Relaxed structures: amorphous Hf73Y20Al7 oxide

A learned potential made each cell by melting and quenching, and DFT then relaxed it at 0 K.

A cell of the glass, with its volume free (Al3Hf25O65Y7), relaxed in r2SCAN+rVV10:
100
Lattice="10.6782 0 0 0 10.6782 0 0 0 10.6782" pbc="T T T"
O 1.794 2.094 0.428
Y 8.969 8.77 0.365
O 4.638 5.864 0.533
O 0.048 3.718 0.594
O 6.935 8.155 0.618
O 10.507 6.656 0.775
Hf 5.892 9.944 0.758
Hf 0.684 0.352 0.921
Y 5.978 3.299 0.939
O 5.225 1.16 1.045
Hf 2.529 8.635 0.953
O 8.314 2.864 1.099
Hf 9.226 4.998 1.115
O 9.309 0.477 1.262
O 2.466 4.909 1.341
O 7.202 5.245 1.45
O 0.548 9.094 1.512
O 4.414 8.643 1.617
O 2.725 10.664 1.557
Hf 1.433 3.333 2.064
Hf 3.83 6.009 2.516
O 8.961 8.361 2.514
O 3.277 2.533 2.628
O 2.179 7.387 2.577
O 0.738 1.293 2.673
O 5.021 4.357 2.747
Hf 0.023 7.363 2.735
O 6.469 9.779 2.758
Hf 9.187 1.756 2.991
O 9.465 5.779 2.968
O 10.369 3.424 3.249
O 5.4 6.995 3.315
Al 5.073 8.737 3.344
Hf 2.672 0.787 3.503
O 7.484 2.634 3.526
Y 6.994 5.391 3.635
Hf 7.919 9.016 4.062
O 3.723 9.674 4.124
O 9.027 10.667 4.146
Hf 4.085 3.514 4.399
O 3.287 5.405 4.462
O 1.957 2.888 4.656
O 7.786 7.072 4.828
O 10.624 7.845 4.771
O 4.14 1.46 4.915
O 1.473 0.26 4.98
O 5.974 8.94 4.989
O 5.934 4.047 5.102
O 9.414 2.02 5.377
Hf 0.192 3.57 5.353
O 8.859 4.506 5.46
Hf 7.463 2.809 5.556
O 0.821 5.431 5.658
Y 1.762 8.938 5.656
Hf 4.974 10.512 5.798
Hf 9.536 6.364 5.896
O 6.823 0.899 6.052
O 8.327 9.083 6.227
Hf 9.331 0.137 6.284
O 4.533 7.09 6.436
O 3.69 3.721 6.582
Hf 3.033 5.725 6.584
Y 2.485 1.614 6.68
Hf 6.502 7.73 6.7
O 3.319 9.998 6.867
O 0.409 10.227 7.135
O 0.68 2.858 7.197
O 7.767 6.296 7.164
O 6.975 3.468 7.405
O 2.014 7.369 7.393
O 5.805 9.544 7.482
O 4.846 1.53 7.708
O 10.028 5.72 7.77
O 8.557 0.827 7.995
Hf 6.572 0.577 8.28
Hf 5.071 3.555 8.293
Hf 8.244 4.77 8.405
Y 3.903 8.38 8.423
O 3.95 5.355 8.488
O 2.359 1.69 8.796
O 5.918 7.407 8.752
Al 0.506 10.124 8.863
O 9.373 3.246 9.14
Y 0.534 6.72 9.242
Hf 0.8 2.981 9.294
O 10.259 8.721 9.304
O 1.664 4.761 9.381
O 6.444 4.613 9.515
O 6.676 2.085 9.636
O 10.545 0.902 9.724
O 4.558 10.099 9.875
O 1.89 9.985 9.999
O 4.196 3.178 10.141
O 8.517 6.024 10.052
O 7.483 10.418 10.145
Hf 8.595 1.614 10.207
Al 3.184 5.322 10.219
O 2.657 7.245 10.162
Hf 3.54 1.192 10.432
Hf 6.413 6.446 10.446

A cell of the glass, with its volume free (Al2Hf25O65Y8), relaxed in r2SCAN+rVV10:
100
Lattice="10.9113 0 0 0 10.9113 0 0 0 10.9113" pbc="T T T"
O 3.096 3.782 0.005
O 5.515 3.724 0.067
Hf 5.639 10.497 0.05
O 0.856 7.085 0.276
O 3.712 6.748 0.419
O 1.826 10.693 0.423
Al 8.642 5.538 0.529
O 0.271 1.829 0.601
O 0.706 4.332 0.598
O 6.479 1.316 0.813
Hf 5.455 5.576 0.955
Hf 2.217 5.553 1.108
O 6.335 9.001 1.08
Hf 4.319 2.405 1.202
O 8.584 7.413 1.196
O 8.839 1.996 1.36
O 7.277 4.989 1.485
O 10.395 9.718 1.543
O 4.32 0.035 1.699
Hf 10.54 7.412 1.773
Hf 10.31 3.352 1.863
O 9.802 5.4 1.883
O 3.85 4.858 2.227
Hf 2.369 0.088 2.269
O 2.627 2.12 2.3
O 1.325 6.392 2.693
Y 4.833 8.679 2.704
Hf 7.403 2.007 2.773
O 5.428 2.53 2.834
O 5.693 6.581 2.803
O 2.585 9.094 2.816
O 8.221 0.193 3.25
O 8.67 3.382 3.39
Hf 10.047 10.226 3.447
O 0.56 3.626 3.491
O 0.688 0.572 3.553
Y 7.813 5.432 3.64
O 10.714 8.299 3.685
Hf 4.48 5.545 4.193
Hf 1.785 7.748 4.203
O 3.797 7.526 4.4
O 3.532 1.088 4.542
Hf 1.829 2.26 4.499
O 6.038 4.341 4.528
O 5.577 9.624 4.564
O 3.289 3.81 4.741
O 9.738 5.72 4.703
O 6.801 1.664 4.824
Al 0.336 4.879 4.803
Hf 4.868 2.529 4.893
Hf 7.227 10.563 5.026
O 8.928 9.535 5.135
O 1.555 6.086 5.339
O 7.224 6.805 5.443
O 1.854 9.115 5.669
O 0.889 3.65 5.994
Y 9.314 7.409 6.043
O 1.396 1.18 6.136
Y 4.067 9.17 6.137
O 4.544 5.839 6.197
O 7.129 0.184 6.9
O 5.027 2.855 6.913
Y 7.225 2.501 6.959
Y 2.656 5.108 7.111
Hf 0.982 10.257 7.103
O 10.184 0.492 7.171
Hf 6.322 6.461 7.16
O 9.269 3.085 7.265
O 10.497 8.791 7.276
Hf 0.206 2.303 7.407
O 10.326 6.083 7.542
O 3.061 10.439 7.592
O 7.366 4.824 7.712
O 5.01 8.011 7.708
O 7.789 7.827 7.967
Y 8.655 10.064 8.07
O 2.699 3.246 8.392
Hf 9.244 4.773 8.509
O 2.331 6.872 8.546
O 4.585 5.318 8.72
O 0.173 3.803 8.883
O 6.547 2.307 9.004
Hf 4.647 3.314 9.023
O 1.122 1.197 9.059
Y 0.17 7.533 9.077
O 1.065 9.67 9.175
Hf 4.104 7.278 9.377
Hf 2.829 10.767 9.521
O 9.193 0.855 9.701
O 7.018 9.941 9.663
O 9.039 6.377 9.904
O 9.57 9.108 9.992
O 4.128 9.335 10.066
O 4.095 1.361 10.189
Hf 1.411 2.956 10.18
O 6.121 6.802 10.308
Hf 7.717 8.118 10.35
Hf 7.912 2.144 10.46
O 8.808 3.953 10.46
Hf 10.75 10.764 10.622

A cell of the glass, with its volume free (Al3Hf25O65Y7), relaxed in r2SCAN+rVV10:
100
Lattice="10.7795 0 0 0 10.7795 0 0 0 10.7795" pbc="T T T"
O 5.187 0.791 0.009
O 7.453 3.048 0.046
O 4.278 3.66 0.007
Hf 9.872 7.086 0.131
O 7.508 10.644 0.068
O 10.103 2.086 0.435
O 5.479 8.922 0.427
O 2.656 9.298 0.436
O 9.24 5.227 0.647
Hf 3.235 0.575 0.693
Hf 5.746 2.679 0.908
O 8.226 8.031 1.035
O 1.101 4.043 1.257
O 2.854 6.439 1.668
O 5.637 6.688 1.662
Hf 6.348 10.515 1.721
Hf 0.812 9.477 1.767
O 1.639 0.442 1.935
Y 3.199 4.2 1.861
Hf 4.017 8.119 1.922
O 3.715 1.997 2.006
O 10.593 7.486 2.033
Y 9.922 3.367 2.23
O 5.457 4.018 2.35
O 4.391 10.236 2.392
O 6.53 1.545 2.527
O 2.154 8.51 2.864
Hf 8.83 8.386 3.028
Hf 1.357 6.519 3.103
Hf 6.333 5.499 3.224
O 7.08 9.396 3.228
O 10.205 9.957 3.2
O 8.993 1.699 3.361
O 7.973 6.628 3.393
O 0.888 2.264 3.691
O 10.742 5.032 3.688
Y 2.821 0.888 3.783
O 4.699 7.911 3.832
O 7.97 4.167 3.869
O 2.586 5.021 3.871
Al 7.419 2.122 4.235
Hf 10.324 0.979 4.671
O 9.753 7.621 4.699
Hf 9.15 5.62 4.845
O 5.414 5.469 4.913
Hf 5.681 9.394 4.885
O 1.492 7.23 4.954
O 6.656 0.534 5.068
O 3.244 2.564 5.151
Hf 1.502 3.717 5.169
O 4.191 10.76 5.334
O 6.232 2.98 5.386
O 1.516 10.278 5.392
Y 3.569 6.494 5.535
O 8.698 1.913 5.752
Hf 0.31 8.627 5.901
O 9.67 10.216 5.958
O 0.443 2.184 6.159
O 7.159 8.943 6.153
Hf 4.825 1.839 6.339
O 10.328 4.625 6.251
O 7.792 6.159 6.353
O 4.458 8.465 6.421
Hf 6.288 4.649 6.613
O 2.313 4.962 6.561
Hf 7.886 0.193 6.744
Hf 3.004 9.942 6.858
O 1.948 8.086 7.288
Hf 9.667 2.866 7.387
O 5.013 6.118 7.392
O 10.059 7.65 7.359
O 3.156 1.134 7.464
O 4.955 3.424 7.579
Hf 8.086 7.789 7.601
O 5.952 0.519 7.668
O 7.826 3.972 7.804
Y 0.733 5.761 7.866
Al 4.656 7.762 8.12
O 8.553 1.408 8.252
O 1.462 10.208 8.448
Al 1.784 1.142 8.516
O 8.092 9.713 8.463
O 0.222 1.873 8.665
O 4.055 9.489 8.71
O 6.25 8.099 8.847
O 10.079 4.24 9.016
Y 4.017 4.827 9.027
O 1.919 4.426 9.167
O 3.506 7.062 9.312
Hf 6.08 10.194 9.343
Hf 2.026 8.482 9.445
O 8.433 6.802 9.451
Hf 8.095 4.552 9.763
O 0.729 6.968 9.774
O 6.278 5.465 9.944
Y 9.463 0.389 9.955
O 2.226 1.667 10.15
Hf 0.735 3.242 10.244
O 10.651 9.277 10.746
Hf 6.631 7.258 10.777

A cell of the glass, with its volume free (Al3Hf26O67Y7), relaxed in r2SCAN+rVV10:
103
Lattice="11.0772 0 0 0 11.0772 0 0 0 11.0772" pbc="T T T"
O 3.873 6.458 0.055
Y 8.563 10.805 0.231
O 2.811 3.809 0.388
O 9.209 5.646 0.534
Y 9.059 3.086 0.642
O 2.392 8.877 0.598
O 0.086 3.774 0.761
Hf 8.373 7.477 0.771
O 4.691 10.405 0.893
Y 5.304 2.416 1.161
O 1.612 6.59 1.28
O 6.935 0.897 1.406
O 7.265 4.057 1.35
O 9.813 1.191 1.632
Hf 1.651 2.578 1.61
Hf 10.904 5.678 1.569
O 10.301 7.743 1.706
O 7.927 9.312 1.723
Hf 3.345 5.329 1.77
O 3.363 1.637 2.004
O 1.092 10.498 2.059
Hf 6.107 10.238 2.218
O 4.96 4.478 2.542
Hf 1.761 8.276 2.458
O 1.86 4.273 2.725
O 7.97 6.829 2.735
O 5.622 8.383 2.78
Hf 6.854 5.183 3.116
O 3.219 6.86 3.124
Hf 10.554 0.495 3.314
O 10.407 5.2 3.348
O 1.056 1.859 3.425
Y 2.788 0.216 3.583
Hf 9.394 8.08 3.629
O 5.185 0.045 3.74
O 0.386 8.069 3.917
O 2.824 9.105 4.047
O 7.837 3.91 4.069
O 9.35 10.072 4.078
Hf 4.634 7.761 4.294
Y 0.24 3.76 4.608
O 9.803 1.772 4.743
O 5.961 6.186 4.715
O 0.75 10.721 4.913
O 5.6 2.248 5.314
O 9.263 7.217 5.335
O 3.369 0.835 5.638
Hf 1.245 8.886 5.621
O 5.133 9.256 5.612
Hf 5.479 0.162 5.739
O 2.207 4.122 5.696
Y 7.772 2.757 5.787
Hf 3.794 2.888 5.901
O 4.007 6.96 6.205
Y 9.839 11.075 6.207
O 1.119 6.839 6.332
O 7.395 0.422 6.375
O 10.442 4.748 6.444
Al 10.415 6.553 6.438
O 4.593 4.464 6.82
Hf 6.139 5.912 6.8
O 10.711 9.047 6.834
O 2.632 9.481 6.946
O 7.746 4.742 6.971
Hf 2.691 5.711 7.048
O 6.316 7.727 7.416
O 9.177 2.091 7.548
Hf 4.496 8.572 7.546
Hf 2.66 0.319 7.621
O 0.701 0.732 7.623
O 3.495 2.187 7.745
O 4.814 10.73 7.76
O 6.358 2.538 8.029
Hf 9.338 4.66 8.221
O 9.813 6.722 8.155
O 9.252 10.69 8.307
Hf 7.551 1.012 8.432
O 3.05 7.175 8.515
O 2.784 4.44 8.689
O 5.514 5.605 8.818
Hf 10.124 8.827 8.814
Hf 4.797 3.457 8.929
O 10.801 3.398 9.041
Hf 10.553 1.354 9.094
O 4.91 8.606 9.6
O 2.805 10.798 9.565
O 0.84 8.757 9.669
O 8.169 4.244 9.78
O 6.861 10.799 9.79
Hf 1.385 3.964 10.012
Al 5.209 6.89 10.048
Hf 4.873 10.72 10.047
O 8.74 1.623 10.087
O 4.756 1.672 10.15
O 0.809 5.826 10.098
Hf 2.142 7.308 10.323
O 8.816 8.636 10.288
O 10.609 10.72 10.339
O 1.137 1.662 10.675
O 5.428 4.022 10.735
Al 6.944 4.874 10.843
Hf 1.379 10.509 10.988
O 6.667 6.617 11.053

A cell of the glass, with its volume free (Al2Hf26O64Y6), relaxed in r2SCAN+rVV10:
98
Lattice="10.5559 0 0 0 10.5559 0 0 0 10.5559" pbc="T T T"
Y 7.128 4.963 0.071
Al 4.143 7.734 0.08
O 5.775 6.889 0.236
O 8.936 1.149 0.433
Hf 7.167 0.093 0.521
O 5.285 0.841 0.613
O 2.72 0.865 0.91
Hf 1.792 2.669 1.038
O 3.215 6.517 1.382
O 4.639 8.807 1.489
Y 9.178 7.928 1.593
O 7.88 3.805 1.762
O 7.682 6.401 1.787
O 0.472 1.182 2.032
O 3.475 3.301 2.036
O 0.569 6.583 2.004
Y 5.687 2.733 2.145
Hf 9.222 2.284 2.239
O 0.37 3.659 2.157
Hf 3.786 10.457 2.203
O 7.358 1.251 2.272
Al 3.671 5.035 2.297
Hf 5.865 7.416 2.329
O 5.427 5.266 2.372
O 7.194 9.132 2.396
O 2.002 9.31 2.518
Hf 2.176 7.414 3.073
O 10.037 9.043 3.256
Hf 7.569 5.173 3.438
O 5.22 0.558 3.498
Hf 0.245 5.129 3.566
O 2.424 5.198 3.571
Hf 0.706 0.108 3.721
O 4.108 7.612 3.69
O 9.179 1.047 3.908
O 9.168 3.749 3.919
Hf 7.233 10.539 3.921
O 2.727 0.639 3.966
O 6.521 3.631 4.022
O 9.203 6.391 3.96
O 6.595 6.97 4.217
O 1.036 7.076 4.766
O 0.607 1.72 5.109
O 4.44 2.543 5.133
Hf 9.675 8.129 5.054
Y 2.389 3.111 5.2
O 7.149 1.535 5.444
O 8.294 9.502 5.364
O 5.895 9.62 5.424
Hf 4.219 0.473 5.533
O 0.583 4.52 5.486
Hf 5.04 7.589 5.484
Hf 9.281 2.433 5.57
O 0.478 9.637 5.662
Hf 6.055 3.338 5.929
O 5.319 5.323 5.862
O 3.555 9.221 6.188
O 8.13 3.967 6.441
O 2.658 1.435 6.603
O 3.23 6.788 6.558
Hf 1.321 6.103 6.663
O 9.632 6.951 6.82
Hf 0.955 0.485 7.031
Hf 7.151 10.544 7.012
O 8.871 1.069 7.08
O 2.673 4.423 7.192
O 5.309 0.865 7.333
O 5.379 7.501 7.446
O 0.166 2.435 7.529
Hf 4.593 5.446 7.724
O 5.301 3.511 7.856
Hf 8.814 5.2 7.922
O 7.854 8.84 7.859
O 1.182 7.649 8.112
Hf 3.256 8.473 8.089
O 0.333 5.118 8.273
O 2.208 10.196 8.365
O 6.705 5.685 8.456
Hf 9.73 8.305 8.625
Hf 1.605 3.426 8.662
O 10.226 10.308 8.68
O 7.2 0.891 9.102
Hf 9.25 1.746 9.053
Hf 6.626 7.735 9.073
Hf 5.081 1.966 9.23
O 3.586 6.519 9.207
O 8.658 3.689 9.263
O 3.203 2.451 9.41
O 8.729 6.652 9.432
O 4.945 8.904 9.362
O 0.623 2.008 9.961
Y 1.457 6.538 10.322
O 2.582 8.499 10.29
O 1.742 4.371 10.445
O 7.847 8.89 10.427
Y 1.24 10.209 10.394
O 5.755 3.341 10.534
O 10.534 8.326 10.488
